Relaxed crystal structures

Au6AlP3 (P-3m1), relaxed in r2SCAN+rVV10:
{"group": "P-3m1", "cell": {"a": 3.351, "c": 17.625}, "sites": [["Au", "2c", 0, 0, 0.2143], ["Au", "2d", "1/3", "2/3", 0.0973], ["Au", "2d", "1/3", "2/3", 0.3277], ["Al", "1a", 0, 0, 0], ["P", "1b", 0, 0, 0.5], ["P", "2d", "1/3", "2/3", 0.5791]]}

Au6AlP3 (P-1), relaxed in r2SCAN+rVV10:
{"group": "P-1", "cell": {"a": 5.749, "b": 4.789, "c": 14.327, "alpha": 82.24, "beta": 93.4, "gamma": 109.53}, "sites": [["P", "2i", 0.2094, 0.1713, 0.1177], ["P", "2i", 0.862, 0.7938, 0.1301], ["P", "2i", 0.1826, 0.4765, -0.0108], ["Au", "2i", 0.5434, 1.0002, 0.1081], ["Au", "2i", 0.3019, 0.4777, 0.2393], ["Au", "2i", 0.8268, 0.5266, 0.2837], ["Au", "2i", 0.2963, 0.9104, 0.3419], ["Al", "2i", 0.6986, 0.845, 0.3907], ["Au", "2i", 0.0812, 0.2538, 0.4268], ["Au", "2i", 0.6137, 0.3076, 0.4615]]}

Au6AlP3 (P-3), relaxed in r2SCAN+rVV10:
{"group": "P-3", "cell": {"a": 7.376, "c": 7.974}, "sites": [["Al", "2d", "1/3", "2/3", 0.0825], ["P", "6g", 0.3204, 0.1715, 0.0595], ["Au", "6g", 0.2556, 0.1887, 0.3506], ["Au", "6g", 0.5201, 0.6197, 0.3506]]}

Au6AlP3 (P-1), relaxed in r2SCAN+rVV10:
{"group": "P-1", "cell": {"a": 5.742, "b": 4.706, "c": 14.262, "alpha": 81.67, "beta": 95.2, "gamma": 109.43}, "sites": [["P", "2i", 0.2, 0.1585, 0.1258], ["P", "2i", 0.8518, 0.7689, 0.1273], ["P", "2i", 0.1873, 0.4825, -0.0036], ["Au", "2i", 0.5295, 0.9757, 0.1168], ["Au", "2i", 0.2784, 0.4489, 0.2557], ["Al", "2i", 0.8189, 0.4625, 0.2842], ["Au", "2i", 0.1797, 0.8606, 0.3599], ["Au", "2i", 0.6736, 0.8891, 0.34], ["Au", "2i", 0.0582, 0.2794, 0.449], ["Au", "2i", 0.566, 0.3034, 0.4476]]}

Au6AlP3 (P-1), relaxed in r2SCAN+rVV10:
{"group": "P-1", "cell": {"a": 5.791, "b": 4.865, "c": 54.041, "alpha": 88.85, "beta": 91.12, "gamma": 109.06}, "sites": [["Au", "1a", 0, 0, 0], ["Au", "1d", 0.5, 0, 0], ["P", "2i", 0.4283, 0.6751, 0.0338], ["P", "2i", 0.0808, 0.313, 0.0338], ["P", "2i", 0.4375, 0.6643, 0.0985], ["P", "2i", 0.09, 0.3022, 0.0985], ["P", "2i", 0.445, 0.9567, 0.0661], ["P", "2i", 0.0732, 0.0205, 0.0662], ["Au", "2i", 0.755, 0.4934, 0.0372], ["Au", "2i", 0.7635, 0.4841, 0.0951], ["Au", "2i", 0.0181, 0.9773, 0.1323], ["Au", "2i", 0.5178, 0.9784, 0.1322], ["P", "2i", 0.9466, 0.6521, 0.1661], ["P", "2i", 0.5979, 0.2913, 0.1661], ["P", "2i", 0.9509, 0.6508, 0.2312], ["P", "2i", 0.6046, 0.2766, 0.2304], ["P", "2i", 0.9593, 0.9336, 0.1983], ["P", "2i", 0.5893, 0.9937, 0.1981], ["Au", "2i", 0.2731, 0.4715, 0.1701], ["Au", "2i", 0.2745, 0.4593, 0.2288], ["Au", "2i", -0.001, 0.9502, 0.2663], ["Al", "2i", 0.5696, 0.0111, 0.2696], ["Au", "2i", 0.9112, 0.3896, 0.2941], ["Au", "2i", 0.4091, 0.466, 0.2825], ["Au", "2i", 0.7794, 0.8295, 0.3155], ["Au", "2i", 0.301, 0.92, 0.3087], ["Al", "2i", 0.6344, 0.3192, 0.335], ["Au", "2i", 0.164, 0.2998, 0.339], ["Au", "2i", 0.4925, 0.8268, 0.357], ["Au", "2i", -0.0304, 0.6936, 0.3613], ["Au", "2i", 0.4501, 0.3025, 0.3829], ["Au", "2i", 0.9115, 0.1635, 0.3856], ["Au", "2i", 0.2586, 0.6939, 0.4053], ["Al", "2i", 0.7818, 0.6774, 0.4096], ["Au", "2i", 0.1353, 0.119, 0.4323], ["Au", "2i", 0.6372, 0.148, 0.4286], ["Au", "2i", 0.0143, 0.5696, 0.4541], ["Au", "2i", 0.527, 0.6107, 0.4526], ["Al", "2i", 0.8671, 0.0534, 0.4758], ["Au", "2i", 0.3908, 0.0386, 0.4775], ["Au", "2i", 0.7729, 0.5582, 0.4996]]}

AuAlP2 (P42/ncm), no spin, relaxed in r2SCAN+rVV10:
{"group": "P4_2/ncm", "origin": 2, "cell": {"a": 5.22, "c": 13.883}, "sites": [["Al", "4b", 0.75, 0.25, 0.75], ["Au", "4d", 0, 0, 0], ["P", "8i", 0.1002, 0.1002, 0.1578]]}

Au3P2 (Cmcm), no spin, relaxed in r2SCAN+rVV10:
{"group": "Cmcm", "cell": {"a": 3.157, "b": 11.069, "c": 11.22}, "sites": [["Au", "4a", 0, 0, 0], ["Au", "4c", 0, 0.236, 0.25], ["Au", "4c", 0, 0.9655, 0.25], ["P", "8f", 0, 0.2034, 0.0461]]}

Au6AlP3 (P-4m2), relaxed in r2SCAN+rVV10:
{"group": "P-4m2", "cell": {"a": 3.729, "c": 14.403}, "sites": [["Al", "1a", 0, 0, 0], ["P", "2g", 0, 0.5, 0.0972], ["Au", "2e", 0, 0, 0.2689], ["Au", "2f", 0.5, 0.5, 0.1998], ["Au", "2g", 0, 0.5, 0.5986], ["P", "1d", 0, 0, 0.5]]}

Au6AlP3 (P-1), relaxed in r2SCAN+rVV10:
{"group": "P-1", "cell": {"a": 5.793, "b": 4.805, "c": 55.22, "alpha": 89.2, "beta": 90.11, "gamma": 108.47}, "sites": [["Au", "1a", 0, 0, 0], ["Au", "1d", 0.5, 0, 0], ["P", "2i", 0.4212, 0.6763, 0.0334], ["P", "2i", 0.0759, 0.3139, 0.0332], ["P", "2i", 0.4155, 0.6624, 0.0969], ["P", "2i", 0.0702, 0.3001, 0.0966], ["P", "2i", 0.4314, 0.9576, 0.0652], ["P", "2i", 0.0606, 0.0192, 0.0648], ["Au", "2i", 0.7486, 0.4948, 0.0365], ["Au", "2i", 0.741, 0.4786, 0.0935], ["Au", "2i", 0.9913, -0.0303, 0.1294], ["Au", "2i", 0.4915, -0.0298, 0.1306], ["P", "2i", 0.9169, 0.6461, 0.1627], ["P", "2i", 0.5715, 0.2834, 0.1639], ["P", "2i", 0.9383, 0.6576, 0.226], ["P", "2i", 0.594, 0.2924, 0.2275], ["P", "2i", 0.9369, 0.9372, 0.1939], ["P", "2i", 0.5675, -0.0046, 0.1961], ["Au", "2i", 0.2422, 0.4614, 0.1665], ["Au", "2i", 0.2674, 0.4761, 0.2235], ["Au", "2i", 0.0136, -0.0116, 0.258], ["Au", "2i", 0.5377, 0.0711, 0.2669], ["Au", "2i", -0.0049, 0.4514, 0.2843], ["Al", "2i", 0.4131, 0.4289, 0.2945], ["Au", "2i", 0.7891, 0.8498, 0.3052], ["Au", "2i", 0.3155, -0.0976, 0.3123], ["Au", "2i", 0.1158, 0.3186, 0.3335], ["Au", "2i", 0.632, 0.3829, 0.3385], ["Al", "2i", -0.0062, 0.79, 0.3536], ["Au", "2i", 0.4295, 0.8041, 0.362], ["Au", "2i", 0.8812, 0.1955, 0.3774], ["Au", "2i", 0.3862, 0.287, 0.387], ["Au", "2i", 0.844, 0.6816, 0.4017], ["Al", "2i", 0.2846, 0.6991, 0.4101], ["Au", "2i", 0.648, 0.1098, 0.4256], ["Au", "2i", 0.1608, 0.1586, 0.4315], ["Au", "2i", 0.9752, 0.5845, 0.4506], ["Au", "2i", 0.4875, 0.6326, 0.4566], ["Al", "2i", 0.8509, 0.044, 0.4717], ["Au", "2i", 0.2904, 0.0614, 0.4804], ["Au", "2i", 0.7481, 0.453, 0.495]]}

Au6AlP3 (P-1), relaxed in r2SCAN+rVV10:
{"group": "P-1", "cell": {"a": 5.728, "b": 4.555, "c": 14.733, "alpha": 82.08, "beta": 100.73, "gamma": 103.02}, "sites": [["P", "2i", 0.2152, 0.1396, 0.1249], ["P", "2i", 0.8792, 0.7777, 0.1226], ["P", "2i", 0.1914, 0.4695, 0.0012], ["Al", "2i", 0.5741, 0.9438, 0.1827], ["Au", "2i", 0.3497, 0.4412, 0.2566], ["Au", "2i", 0.854, 0.3992, 0.2555], ["Au", "2i", 0.1974, 0.8604, 0.3562], ["Au", "2i", 0.6999, 0.8557, 0.358], ["Au", "2i", 0.0629, 0.2867, 0.4505], ["Au", "2i", 0.5651, 0.2885, 0.4536]]}

Au6AlP3 (P-1), relaxed in r2SCAN+rVV10:
{"group": "P-1", "cell": {"a": 5.765, "b": 4.837, "c": 54.657, "alpha": 88.59, "beta": 90.7, "gamma": 109.48}, "sites": [["Au", "1a", 0, 0, 0], ["Au", "1d", 0.5, 0, 0], ["P", "2i", 0.426, 0.6744, 0.0337], ["P", "2i", 0.077, 0.3082, 0.0337], ["P", "2i", 0.4285, 0.6575, 0.0978], ["P", "2i", 0.0794, 0.2912, 0.0978], ["P", "2i", 0.4401, 0.954, 0.0658], ["P", "2i", 0.0654, 0.0117, 0.0658], ["Au", "2i", 0.7516, 0.4904, 0.037], ["Au", "2i", 0.7538, 0.4752, 0.0945], ["Au", "2i", 0.0055, 0.9645, 0.1315], ["Au", "2i", 0.5055, 0.9664, 0.1315], ["P", "2i", 0.9325, 0.639, 0.1652], ["P", "2i", 0.5821, 0.2739, 0.1653], ["P", "2i", 0.9341, 0.6346, 0.2297], ["P", "2i", 0.5865, 0.2539, 0.2292], ["P", "2i", 0.945, 0.9198, 0.197], ["P", "2i", 0.5714, 0.9738, 0.1971], ["Au", "2i", 0.2574, 0.4552, 0.1692], ["Au", "2i", 0.2607, 0.4461, 0.2278], ["Au", "2i", -0.0184, 0.9426, 0.264], ["Al", "2i", 0.5379, -0.0151, 0.2684], ["Au", "2i", 0.8801, 0.3881, 0.2896], ["Au", "2i", 0.3863, 0.4352, 0.2819], ["Au", "2i", 0.754, 0.8351, 0.3127], ["Au", "2i", 0.2681, 0.8874, 0.308], ["Au", "2i", 0.6393, 0.2964, 0.3381], ["Au", "2i", 0.1484, 0.3377, 0.3343], ["Au", "2i", 0.5259, 0.7506, 0.3602], ["Au", "2i", 1.0378, 0.7924, 0.3579], ["Al", "2i", 0.3813, 0.2231, 0.3803], ["Au", "2i", 0.8974, 0.2099, 0.3844], ["Au", "2i", 0.2669, 0.7155, 0.4041], ["Au", "2i", 0.735, 0.6286, 0.4068], ["Au", "2i", 0.1976, 0.1672, 0.4281], ["Al", "2i", 0.6508, 0.1116, 0.4269], ["Au", "2i", 0.9774, 0.5211, 0.4508], ["Au", "2i", 0.5293, 0.6639, 0.4549], ["Al", "2i", 0.8617, 0.0558, 0.4781], ["Au", "2i", 0.307, 0.0339, 0.4763], ["Au", "2i", 0.7517, 0.5, 0.4979]]}

Au6AlP3 (P21/c), relaxed in r2SCAN+rVV10:
{"group": "P2_1/c", "cell": {"a": 22.403, "b": 8.794, "c": 7.495, "beta": 94.84}, "sites": [["Au", "4e", 0.0298, 0.1575, 0.4349], ["Au", "4e", 0.0364, 0.6183, 0.4064], ["Au", "4e", 0.097, 0.619, 0.0378], ["Au", "4e", 0.1066, 0.0744, 0.1601], ["Au", "4e", 0.1055, 0.1164, 0.778], ["Au", "4e", 0.1954, 0.7457, 0.411], ["Au", "4e", 0.216, 0.0006, 0.6844], ["Au", "4e", 0.265, 0.2436, 0.4474], ["Au", "4e", 0.3275, 0.7502, 0.9583], ["Au", "4e", 0.3965, 0.2505, 0.4751], ["Au", "4e", 0.4378, 0.5011, 0.7357], ["Au", "4e", 0.4615, 0.7501, 0.9911], ["Al", "4e", 0.0202, 0.615, 0.7507], ["Al", "4e", 0.153, 0.1738, 0.4753], ["P", "4e", 0.1924, 0.5837, 0.6641], ["P", "4e", 0.2665, 0.0833, 0.1923], ["P", "4e", 0.3183, 0.576, 0.2056], ["P", "4e", 0.3389, 0.5809, 0.7111], ["P", "4e", 0.3944, 0.0852, 0.7244], ["P", "4e", 0.4654, 0.5907, 0.2418]]}

Au7P6 (Ibam), no spin, relaxed in r2SCAN+rVV10:
{"group": "Ibam", "cell": {"a": 15.428, "b": 8.529, "c": 7.579}, "sites": [["Au", "4a", 0, 0, 0.25], ["Au", "8f", 0.3997, 0, 0.25], ["Au", "8f", 0.196, 0, 0.25], ["Au", "8j", 0.1542, 0.7496, 0], ["P", "8j", 0.0093, 0.8273, 0], ["P", "8j", 0.0997, 0.3368, 0], ["P", "8j", 0.2035, 0.1602, 0]]}

Au6AlP3 (C2), no spin, relaxed in r2SCAN+rVV10:
{"group": "C2", "cell": {"a": 11.364, "b": 3.227, "c": 56.892, "beta": 91.45}, "sites": [["Au", "2a", 0, 0.245, 0], ["P", "4c", 0.2963, 0.6238, 0.0093], ["Au", "4c", 0.2562, 0.4978, 0.0508], ["P", "4c", 0.4621, 0.3737, 0.0601], ["P", "4c", 0.0503, 0.3739, 0.0415], ["Au", "4c", 0.0129, 0.7481, 0.1016], ["P", "4c", 0.2171, 0.6342, 0.0923], ["P", "4c", 0.3087, 0.1338, 0.1113], ["Au", "4c", 0.2689, -0.006, 0.1527], ["P", "4c", 0.474, 0.8643, 0.1614], ["P", "4c", 0.0626, 0.8643, 0.143], ["P", "4c", 0.2311, 0.1071, 0.195], ["P", "4c", 0.3243, 0.6096, 0.214], ["Au", "4c", 0.0239, 0.1494, 0.2019], ["Au", "4c", 0.0422, 0.6853, 0.2426], ["Au", "4c", 0.2896, 0.6449, 0.2555], ["Al", "4c", 0.1241, 0.1668, 0.2746], ["Au", "4c", 0.9394, 0.648, 0.2861], ["Au", "4c", 0.2527, 0.6532, 0.3039], ["Au", "4c", 0.0618, 0.15, 0.3195], ["Au", "4c", 0.8853, 0.6502, 0.3392], ["Au", "4c", 0.6852, 0.149, 0.3528], ["Al", "4c", 0.5043, 0.6487, 0.3697], ["Au", "4c", 0.3309, 0.1473, 0.387], ["Au", "4c", 0.1229, 0.6473, 0.3989], ["Au", "4c", 0.9501, 0.1471, 0.4214], ["Au", "4c", 0.7323, 0.6462, 0.4348], ["Al", "4c", 0.5607, 0.1466, 0.4518], ["Au", "4c", 0.3778, 0.6459, 0.4669], ["Au", "4c", 0.1824, 0.1463, 0.4828], ["Au", "2b", 0, 0.6459, 0.5]]}
